Relaxed structures from a DFT study of the aqueous cleavage of the Zr-N bond of Zr(OH)3-NH2 (a cluster model of the oxidised surface of a nitride of Zr) by OH⁻; 3 further explicit waters, hydrolysis

They can include metastable forms and fragments. Learned potentials proposed many of the starting structures.

The reactants' complex (12 H, 1 N, 7 O and 1 Zr atoms, charge -1, singlet), relaxed in B3LYP-D4 in a continuum of water:
21
pbc="F F F"
O 0.801 2.162 1.106
Zr -0.108 0.885 -0.257
O 0.234 -0.638 1.194
O -1.116 -0.622 -1.255
N -2.151 1.243 1.029
O 2.271 -1.98 -1.818
O 1.579 0.647 -1.449
O -0.916 2.426 -1.355
O 0.914 -3.055 0.412
H 1.207 1.894 1.94
H 0.601 -0.389 2.053
H -1.132 -1.548 -0.982
H -2.996 1.064 0.478
H -2.233 2.201 1.379
H 1.804 -2.422 -1.075
H 2.36 1.196 -1.293
H 2.041 -1.024 -1.706
H -1.676 2.995 -1.174
H 0.094 -3.516 0.182
H 0.624 -2.151 0.747
H -2.202 0.63 1.846

The products' complex (12 H, 1 N, 7 O and 1 Zr atoms, charge -1, singlet), relaxed in B3LYP-D4 in a continuum of water:
21
pbc="F F F"
O -3.216 -1.119 -0.047
Zr -1.269 -0.534 0.256
O -0.445 -2.364 -0.212
O -1.068 0.262 -1.655
N 2.613 -1.08 -1.33
O 1 -0.009 0.555
O -1.525 1.529 0.805
O -1.389 -0.928 2.291
O 0.76 2.753 0.363
H -3.624 -1.024 -0.918
H 0.492 -2.601 -0.217
H -1.103 1.205 -1.861
H 3.403 -0.482 -1.584
H 2.078 -1.24 -2.188
H 1.13 0.965 0.516
H -1.76 1.679 1.732
H 1.622 -0.406 -0.146
H -1.543 -0.287 2.997
H -0.164 2.396 0.554
H 1.002 3.269 1.146
H 3.006 -1.984 -1.058
